Relaxed structures from a DFT study of one Ir atom on free-standing monolayer 1H-MoTe2 with one Te vacancy in the upper face

They can include metastable forms and reference structures, such as a clean host or a free molecule. Learned potentials proposed many of the starting structures, and made any amorphous part.

A slab (IrMo21Te41, net moment 3 μB), relaxed in r2SCAN+rVV10:
63
Lattice="15.928 3.0653 0 -10.6187 12.2614 0 0 0 18" pbc="T T F"
Ir 14.095 4.13 6.581
Te -10.405 12.126 7.331
Te 12.193 2.932 7.608
Te -1.759 3.308 7.616
Te 1.808 3.051 7.71
Te 3.569 12.227 7.701
Te 5.323 3.073 7.808
Te 8.814 3.072 7.807
Te 3.55 6.125 7.825
Te 7.079 6.131 7.843
Te 10.604 6.141 7.769
Te -3.573 6.168 7.799
Te 0.031 6.196 7.766
Te -5.324 9.206 7.786
Te -1.79 9.195 7.806
Te 1.779 9.203 7.806
Te 5.312 9.17 7.812
Te 8.84 9.198 7.825
Te -0.04 12.206 7.763
Te 7.042 12.232 7.788
Te -7.079 12.305 7.784
Te -3.552 12.264 7.809
Mo 14.427 3.956 9.318
Mo 1.546 0.986 9.429
Mo 5.221 13.477 9.427
Mo 0.055 4.084 9.488
Mo -7.115 10.241 9.548
Mo 1.811 13.233 9.485
Mo 5.296 1.045 9.599
Mo 3.531 4.046 9.586
Mo 7.073 4.08 9.63
Mo 10.637 4.112 9.555
Mo -1.769 7.14 9.584
Mo 12.371 7.137 9.553
Mo -5.325 7.181 9.611
Mo 1.776 7.163 9.605
Mo 5.304 7.151 9.631
Mo 8.871 7.152 9.615
Mo -3.566 10.219 9.602
Mo -0.006 10.213 9.597
Mo 3.563 10.243 9.581
Mo 7.051 10.212 9.606
Mo -1.759 13.281 9.589
Te -1.674 2.883 11.186
Te 12.624 3.079 11.174
Te 1.688 2.947 11.311
Te -7.257 12.294 11.294
Te 3.596 12.38 11.315
Te 6.959 12.398 11.292
Te 5.289 3.055 11.419
Te 8.907 3.063 11.386
Te -3.534 6.102 11.375
Te 0 6.079 11.358
Te 3.518 6.094 11.401
Te 7.093 6.133 11.419
Te 10.665 6.109 11.386
Te -5.366 9.234 11.388
Te -1.781 9.187 11.386
Te 1.784 9.22 11.39
Te 5.294 9.215 11.417
Te 8.838 9.219 11.408
Te -3.552 12.268 11.389
Te 0.052 12.287 11.355

A slab (IrMo21Te41, net moment 3 μB), relaxed in r2SCAN+rVV10:
63
Lattice="15.928 3.0653 0 -10.6187 12.2614 0 0 0 18" pbc="T T F"
Ir -0.011 2.317 6.353
Te 0.005 0.058 7.675
Te -1.789 2.988 7.993
Te 1.769 2.965 8.011
Te 5.335 3.069 8.041
Te 8.868 3.073 8.047
Te 12.423 3.1 7.997
Te -3.552 6.123 8.037
Te -0.001 6.092 8.013
Te 3.541 6.12 8.04
Te 10.591 6.143 8.047
Te -5.316 9.194 8.016
Te -1.77 9.182 8.035
Te 1.777 9.185 8.035
Te 5.307 9.189 8.038
Te -7.101 12.284 7.993
Te -3.545 12.265 8.039
Te 0.003 12.26 8.014
Te 3.582 12.276 8.002
Te 7.034 12.279 8.008
Te 7.072 6.13 8.064
Te 8.831 9.202 8.051
Mo 1.609 0.857 9.722
Mo 14.333 3.952 9.721
Mo 5.307 13.506 9.715
Mo 5.28 1.027 9.82
Mo -0.006 4.037 9.802
Mo 3.565 4.07 9.83
Mo 10.655 4.1 9.826
Mo -1.764 7.123 9.823
Mo 1.76 7.125 9.827
Mo 12.354 7.145 9.838
Mo -5.319 7.164 9.832
Mo 5.291 7.154 9.848
Mo -7.111 10.244 9.779
Mo -3.553 10.213 9.822
Mo 0.008 10.22 9.819
Mo 3.556 10.233 9.818
Mo 7.051 10.243 9.828
Mo -1.757 13.283 9.828
Mo 1.803 13.306 9.773
Mo 7.094 4.077 9.852
Mo 8.835 7.161 9.855
Te 1.722 2.912 11.544
Te -1.73 2.931 11.552
Te 5.308 3.048 11.641
Te 8.893 3.058 11.631
Te 12.525 3.063 11.568
Te -3.542 6.122 11.626
Te -0.004 6.071 11.61
Te 3.518 6.1 11.634
Te 7.066 6.128 11.646
Te 10.617 6.129 11.648
Te -5.351 9.221 11.606
Te -1.77 9.185 11.607
Te 1.778 9.198 11.61
Te 5.297 9.217 11.636
Te 8.829 9.232 11.634
Te -7.197 12.253 11.582
Te -3.553 12.261 11.612
Te 0.045 12.276 11.599
Te 3.616 12.379 11.554
Te 6.99 12.392 11.557

A slab (IrMo21Te41, net moment 3 μB), relaxed in r2SCAN+rVV10:
63
Lattice="15.928 3.0653 0 -10.6187 12.2614 0 0 0 18" pbc="T T F"
Te -0.05 0.233 7.03
Te -1.819 3.263 7.034
Te 1.764 3.234 7.066
Te -3.571 6.145 7.243
Te -0.025 6.217 7.21
Te -5.234 9.123 7.179
Te 1.74 9.211 7.246
Te -0.127 12.21 7.179
Te 5.264 3.02 7.283
Te 8.823 3.021 7.305
Te 12.356 3.035 7.252
Te 3.543 6.146 7.286
Te 7.09 6.073 7.304
Te 10.618 6.088 7.25
Te 5.318 9.131 7.252
Te 8.868 9.14 7.301
Te -1.798 9.213 7.283
Te 7.116 12.141 7.262
Te -7.212 12.187 7.343
Te -3.628 12.243 7.295
Te 3.552 12.221 7.398
Mo 14.209 4.429 8.846
Mo 1.573 1.36 8.906
Mo -3.513 4.084 9.017
Mo -0.03 4.122 8.951
Mo 3.471 4.059 9.043
Mo -1.8 7.144 9.04
Mo 1.723 7.174 9.045
Mo -9.348 11.027 9.019
Mo 1.537 13.137 9.034
Mo 7.035 4.027 9.092
Mo 10.636 4.067 9.051
Mo 5.324 7.13 9.082
Mo 8.894 7.09 9.081
Mo -5.281 7.162 9.075
Mo -6.904 9.956 9.06
Mo 3.553 10.074 9.067
Mo 7.048 10.09 9.082
Mo -3.602 10.192 9.078
Mo -0.021 10.251 9.064
Mo -1.808 13.206 9.081
Mo -5.404 13.253 9.082
Ir 4.144 14.149 9.058
Te 12.634 3.05 10.676
Te -7.391 12.213 10.722
Te -1.719 3.109 10.829
Te -3.533 6.095 10.849
Te -0.028 6.131 10.814
Te 3.504 6.114 10.83
Te -1.785 9.184 10.84
Te 3.549 12.242 10.752
Te 5.224 3.027 10.869
Te 8.87 3.023 10.855
Te 1.647 3.123 10.872
Te 7.092 6.08 10.871
Te 10.682 6.081 10.86
Te 5.304 9.133 10.907
Te 8.872 9.147 10.862
Te 1.738 9.189 10.87
Te -3.634 12.239 10.872
Te -0.089 12.222 10.941
Te 7.065 12.178 10.862
Te -5.251 9.13 10.97

A slab (IrMo21Te41, net moment 3 μB), relaxed in r2SCAN+rVV10:
63
Lattice="15.928 3.0653 0 -10.6187 12.2614 0 0 0 18" pbc="T T F"
Te -0.005 0.073 7.145
Te 12.242 3.012 7.075
Te -6.941 12.197 7.074
Te 8.79 3.059 7.244
Te -3.496 12.22 7.243
Te -1.778 3.086 7.252
Te 1.774 3.084 7.256
Te 5.293 3.069 7.278
Te -3.535 6.11 7.316
Te 0.015 6.108 7.339
Te 3.54 6.132 7.332
Te 7.052 6.165 7.295
Te 10.596 6.154 7.289
Te -5.292 9.164 7.29
Te -1.743 9.153 7.298
Te 1.8 9.202 7.324
Te 5.302 9.241 7.336
Te 8.82 9.235 7.31
Te 0.005 12.225 7.279
Te 3.592 12.333 7.306
Te 7.024 12.336 7.307
Mo 1.985 0.941 8.904
Mo 13.938 4.015 8.904
Mo 10.587 4.054 9.016
Mo -7.07 10.276 9.034
Mo -5.287 13.236 9.017
Mo -1.777 13.28 9.049
Mo 1.763 13.345 9.031
Mo 3.52 4.047 9.092
Mo 0 4.063 9.14
Mo 7.062 4.097 9.068
Mo -5.31 7.133 9.102
Mo -1.763 7.126 9.118
Mo 12.4 7.11 9.087
Mo 1.779 7.155 9.13
Mo 5.303 7.174 9.118
Mo 8.821 7.175 9.09
Mo -3.513 10.204 9.07
Mo 0.01 10.197 9.098
Mo 3.54 10.288 9.117
Mo 7.071 10.29 9.111
Mo 5.305 13.503 9.077
Ir -0.003 0.861 10.207
Te 5.319 3.016 10.845
Te 8.836 3.059 10.845
Te 12.344 3.064 10.847
Te 10.594 6.094 10.844
Te -5.32 9.212 10.849
Te -3.529 12.253 10.849
Te 0.014 12.282 10.841
Te -1.774 2.955 10.926
Te 1.767 2.952 10.925
Te -3.541 6.086 10.896
Te 0.008 6.12 10.925
Te 3.544 6.101 10.903
Te 7.073 6.131 10.891
Te -1.768 9.188 10.896
Te 1.787 9.228 10.911
Te 8.829 9.225 10.898
Te 5.307 9.253 10.906
Te -7.043 12.251 10.851
Te 3.57 12.428 10.863
Te 7.042 12.424 10.86

A slab (IrMo21Te41, net moment 3 μB), relaxed in r2SCAN+rVV10:
63
Lattice="15.928 3.0653 0 -10.6187 12.2614 0 0 0 18" pbc="T T F"
Te -1.769 3.228 7.074
Te 7.211 12.174 7.075
Te 5.26 15.296 7.144
Te -3.512 6.2 7.243
Te 8.897 9.16 7.243
Te 1.745 2.991 7.308
Te 5.286 3.047 7.337
Te 8.859 3.076 7.333
Te 12.382 3.072 7.254
Te 3.533 6.097 7.311
Te 7.076 6.101 7.296
Te 10.636 6.126 7.277
Te 0.033 6.173 7.29
Te -5.266 9.23 7.279
Te 1.799 9.221 7.317
Te 5.313 9.175 7.288
Te -1.732 9.252 7.298
Te -7.155 12.282 7.307
Te -3.547 12.296 7.325
Te 0.024 12.297 7.34
Te 3.539 12.254 7.251
Mo 14.133 4.325 8.904
Mo 5.494 13.139 8.904
Mo -3.498 4.14 9.016
Mo -0.042 4.077 9.034
Mo -5.29 7.16 9.049
Mo -7.117 10.192 9.03
Mo 7.135 10.219 9.014
Mo 1.592 0.917 9.077
Mo 3.493 4.054 9.112
Mo 7.075 4.081 9.119
Mo 10.676 4.103 9.091
Mo 5.317 7.128 9.09
Mo 8.862 7.145 9.067
Mo -1.757 7.193 9.07
Mo 1.799 7.172 9.103
Mo -3.513 10.248 9.099
Mo 0.032 10.247 9.119
Mo 3.584 10.26 9.086
Mo -5.358 13.26 9.118
Mo -1.764 13.301 9.131
Mo 1.804 13.307 9.138
Ir 4.576 14.904 10.206
Te 0.005 6.124 10.849
Te -3.525 6.155 10.848
Te 10.669 6.175 10.845
Te -5.321 9.21 10.841
Te 5.367 9.203 10.844
Te 8.874 9.2 10.844
Te 7.115 12.233 10.847
Te 1.659 2.961 10.86
Te 5.274 3.046 10.907
Te -1.768 3.113 10.85
Te 8.885 3.096 10.903
Te 12.499 3.132 10.925
Te 3.538 6.11 10.899
Te 7.096 6.137 10.891
Te -1.75 9.212 10.897
Te 1.822 9.227 10.896
Te -7.228 12.214 10.864
Te -3.563 12.271 10.912
Te 0.019 12.286 10.924
Te 3.65 12.322 10.926

A slab (IrMo21Te41, net moment 3 μB), relaxed in r2SCAN+rVV10:
63
Lattice="15.928 3.0653 0 -10.6187 12.2614 0 0 0 18" pbc="T T F"
Te -0.008 0.1 7.025
Te 12.343 3.031 7.223
Te -1.794 3.163 7.196
Te 1.782 3.176 7.201
Te -7.059 12.241 7.225
Te 5.302 3.097 7.297
Te 8.838 3.07 7.316
Te 7.074 6.141 7.324
Te 10.613 6.129 7.293
Te -3.549 6.155 7.29
Te -0.01 6.171 7.28
Te 3.546 6.183 7.301
Te 8.892 9.145 7.27
Te -5.282 9.163 7.277
Te -1.791 9.206 7.302
Te 1.707 9.164 7.261
Te -0.069 12.231 7.279
Te 3.427 12.209 7.332
Te 7.17 12.21 7.333
Te -3.576 12.274 7.309
Te 5.304 9.229 7.413
Mo 1.735 1.067 8.925
Mo 14.171 4.122 8.921
Mo -0.01 4.104 9.028
Mo 5.24 1.048 9.076
Mo -3.543 4.102 9.064
Mo 3.524 4.13 9.072
Mo 7.077 4.095 9.11
Mo 10.657 4.089 9.076
Mo -5.317 7.134 9.108
Mo 5.304 7.135 9.13
Mo 8.862 7.147 9.116
Mo -1.781 7.161 9.091
Mo 1.749 7.168 9.105
Mo -6.981 10.241 9.081
Mo -3.567 10.209 9.095
Mo -0.013 10.201 9.106
Mo 3.337 10.156 9.137
Mo 7.264 10.156 9.137
Mo -1.795 13.27 9.099
Mo 1.646 13.298 9.079
Ir 5.299 12.267 9.154
Mo 5.303 14.724 9.521
Te -1.728 2.998 10.811
Te 1.714 3.013 10.814
Te 12.503 3.075 10.83
Te -7.215 12.284 10.834
Te 5.271 3.079 10.881
Te 8.874 3.071 10.881
Te -3.525 6.112 10.889
Te -0.02 6.099 10.871
Te 3.516 6.13 10.911
Te 7.084 6.126 10.92
Te 10.658 6.11 10.884
Te -5.285 9.182 10.913
Te -1.799 9.196 10.893
Te 5.3 9.232 10.859
Te -0.063 12.25 10.909
Te 3.382 12.248 10.941
Te 7.213 12.249 10.942
Te -3.606 12.28 10.874
Te 1.678 9.141 10.971
Te 8.922 9.137 10.975

A slab (IrMo21Te41, net moment 3 μB), relaxed in r2SCAN+rVV10:
63
Lattice="15.928 3.0653 0 -10.6187 12.2614 0 0 0 18" pbc="T T F"
Te 1.756 2.948 7.075
Te -1.785 2.952 7.074
Te -3.552 6.084 7.103
Te -0.002 6.117 7.074
Te 3.534 6.099 7.096
Te 7.062 6.128 7.108
Te -1.779 9.186 7.103
Te 1.776 9.225 7.088
Te 8.818 9.222 7.101
Te 5.296 9.251 7.093
Te -7.051 12.249 7.148
Te 3.559 12.427 7.136
Te 7.031 12.423 7.139
Te 5.308 3.014 7.154
Te 8.825 3.057 7.155
Te 12.331 3.062 7.151
Te 10.582 6.092 7.155
Te -5.331 9.21 7.15
Te -3.539 12.251 7.15
Te 0.004 12.279 7.158
Ir -0.014 0.859 7.795
Mo 3.51 4.044 8.907
Mo -0.011 4.06 8.86
Mo 7.051 4.095 8.932
Mo -5.321 7.131 8.897
Mo -1.773 7.123 8.881
Mo 12.388 7.107 8.912
Mo 1.768 7.152 8.869
Mo 5.292 7.173 8.881
Mo 8.811 7.173 8.91
Mo -3.524 10.201 8.929
Mo -0.001 10.195 8.901
Mo 3.529 10.286 8.882
Mo 7.059 10.289 8.888
Mo 5.294 13.504 8.921
Mo 10.577 4.052 8.984
Mo -7.081 10.274 8.965
Mo -5.297 13.235 8.983
Mo -1.787 13.277 8.951
Mo 1.752 13.343 8.968
Mo 1.975 0.936 9.095
Mo 13.925 4.013 9.094
Te -1.79 3.084 10.747
Te 1.764 3.08 10.743
Te 5.282 3.067 10.722
Te -3.546 6.107 10.682
Te 0.005 6.105 10.66
Te 3.529 6.13 10.667
Te 7.041 6.164 10.704
Te 10.585 6.152 10.711
Te -1.753 9.15 10.701
Te -5.303 9.162 10.71
Te 1.79 9.199 10.675
Te 5.291 9.239 10.663
Te 8.809 9.233 10.689
Te -0.006 12.222 10.721
Te 3.581 12.331 10.693
Te 7.013 12.335 10.692
Te 8.779 3.057 10.755
Te -3.506 12.218 10.757
Te -0.017 0.071 10.856
Te 12.231 3.009 10.925
Te -6.951 12.195 10.926

A slab (IrMo21Te41, net moment 3 μB), relaxed in r2SCAN+rVV10:
63
Lattice="15.928 3.0653 0 -10.6187 12.2614 0 0 0 18" pbc="T T F"
Te 8.817 2.975 7.077
Te 5.313 3.051 7.15
Te 3.578 6.122 7.144
Te 7.163 6.104 7.135
Te -3.487 6.211 7.079
Te -1.75 9.21 7.143
Te 5.353 9.186 7.143
Te 8.895 9.165 7.131
Te -3.578 12.237 7.132
Te 12.525 2.901 7.159
Te -1.553 3.044 7.157
Te 1.771 3.053 7.156
Te 0.042 6.165 7.18
Te -5.351 9.212 7.157
Te 1.811 9.209 7.152
Te -0.009 12.237 7.177
Te -7.214 12.294 7.152
Te 3.565 12.274 7.157
Te 6.999 12.336 7.151
Te 10.839 6.007 7.333
Ir 14.962 3.64 8.353
Mo 7.125 4.055 8.93
Mo -5.277 7.136 8.927
Mo 5.372 7.124 8.928
Mo 8.912 7.127 8.944
Mo 1.82 7.176 8.949
Mo -3.541 10.213 8.932
Mo 7.12 10.221 8.927
Mo -7.147 10.253 8.929
Mo -5.335 13.261 8.935
Mo 1.704 1.066 9.006
Mo 10.488 3.78 9.006
Mo 3.558 4.083 8.951
Mo 0.108 4.156 9.009
Mo -3.348 4.363 9.005
Mo -1.768 7.191 8.959
Mo 0.011 10.206 8.953
Mo 3.59 10.21 8.952
Mo 1.772 13.169 9.009
Mo -1.82 13.259 8.955
Mo 5.254 13.321 9.003
Mo 12.891 4.825 9.113
Te 5.322 3.048 10.72
Te 15.826 3.124 10.691
Te 3.598 6.136 10.735
Te 7.144 6.104 10.725
Te 10.742 6.062 10.683
Te -5.353 9.212 10.698
Te 1.814 9.205 10.747
Te 5.371 9.174 10.721
Te 8.887 9.177 10.721
Te -3.589 12.227 10.742
Te 7.056 12.261 10.744
Te 8.738 2.979 10.839
Te 1.82 3.091 10.798
Te 0.045 6.219 10.763
Te -3.535 6.276 10.838
Te -1.77 9.224 10.751
Te -0.055 12.209 10.768
Te 3.562 12.214 10.793
Te -7.118 12.277 10.752
Te 12.264 2.899 10.923
Te -1.687 3.275 10.92
